Relaxed crystal structures

Ca(OH)I (P63mc), relaxed in r2SCAN+rVV10:
{"group": "P6_3mc", "cell": {"a": 4.024, "c": 11.101}, "sites": [["Ca", "2b", "1/3", "2/3", 0], ["O", "2a", 0, 0, 0.0497], ["H", "2a", 0, 0, 0.1371], ["I", "2b", "1/3", "2/3", 0.3]]}

Ca(OH)I (P3m1), relaxed in r2SCAN+rVV10:
{"group": "P3m1", "cell": {"a": 4.024, "c": 5.453}, "sites": [["Ca", "1b", "1/3", "2/3", 0], ["O", "1a", 0, 0, 0.0953], ["H", "1a", 0, 0, 0.2733], ["I", "1c", "2/3", "1/3", 0.59]]}

CaHSeI (Pmn21), relaxed in r2SCAN+rVV10:
{"group": "Pmn2_1", "cell": {"a": 4.46, "b": 6.774, "c": 7.509}, "sites": [["Ca", "2a", 0, 0.7748, 0], ["Se", "2a", 0, 1.0199, 0.3228], ["H", "2a", 0, 0.8459, 0.4412], ["I", "2a", 0, 0.5032, 0.6596]]}

CaHTeI (Pmn21), relaxed in r2SCAN+rVV10:
{"group": "Pmn2_1", "cell": {"a": 4.619, "b": 7.113, "c": 7.77}, "sites": [["Ca", "2a", 0, 0.7473, 0], ["Te", "2a", 0, 0.0231, 0.3177], ["H", "2a", 0, 0.8489, 0.461], ["I", "2a", 0, 0.4956, 0.6671]]}

CaHSeI (Ima2), relaxed in r2SCAN+rVV10:
{"group": "Ima2", "cell": {"a": 5.907, "b": 12.509, "c": 6.239}, "sites": [["Ca", "4b", 0.25, 0.8798, 0], ["Se", "4b", 0.25, 0.117, -0.0053], ["H", "4b", 0.25, 0.1267, 0.2299], ["I", "4b", 0.25, 0.6277, 0.0023]]}

CaHSeI (Ima2), relaxed in r2SCAN:
{"group": "Ima2", "cell": {"a": 5.932, "b": 12.935, "c": 6.291}, "sites": [["Ca", "4b", 0.25, 0.8798, 0], ["Se", "4b", 0.25, 0.1102, -0.0008], ["H", "4b", 0.25, 0.115, 0.2326], ["I", "4b", 0.25, 0.6342, 0.0028]]}

CaHSeI (C2/m), relaxed in r2SCAN+rVV10:
{"group": "I2/m", "cell": {"a": 12.525, "b": 5.909, "c": 6.24, "beta": 91.8}, "sites": [["Ca", "4i", 0.1299, 0, 0.2615], ["Se", "4i", 0.3661, 0, 0.244], ["H", "4i", 0.3786, 0, 0.4795], ["I", "4i", 0.8779, 0, 0.2415]]}

CaHSI (Ima2), relaxed in r2SCAN+rVV10:
{"group": "Ima2", "cell": {"a": 5.633, "b": 12.611, "c": 6.249}, "sites": [["Ca", "4b", 0.25, 0.881, 0], ["S", "4b", 0.25, 0.1066, 0.0078], ["H", "4b", 0.25, 0.1132, 0.2235], ["I", "4b", 0.25, 0.6308, 0.0033]]}

CaHSeI (P3m1), relaxed in r2SCAN+rVV10:
{"group": "P3m1", "cell": {"a": 4.522, "c": 6.582}, "sites": [["Ca", "1b", "1/3", "2/3", 0], ["Se", "1a", 0, 0, 0.1938], ["H", "1a", 0, 0, 0.4157], ["I", "1c", "2/3", "1/3", 0.7187]]}

CaHSeI (Pnma), relaxed in r2SCAN+rVV10:
{"group": "Pnma", "cell": {"a": 14.868, "b": 4.434, "c": 6.885}, "sites": [["Ca", "4c", 0.8648, 0.25, 1.0024], ["Se", "4c", 0.2125, 0.25, 0.7691], ["H", "4c", 0.1418, 0.25, 0.6192], ["I", "4c", 0.041, 0.25, 0.2558]]}
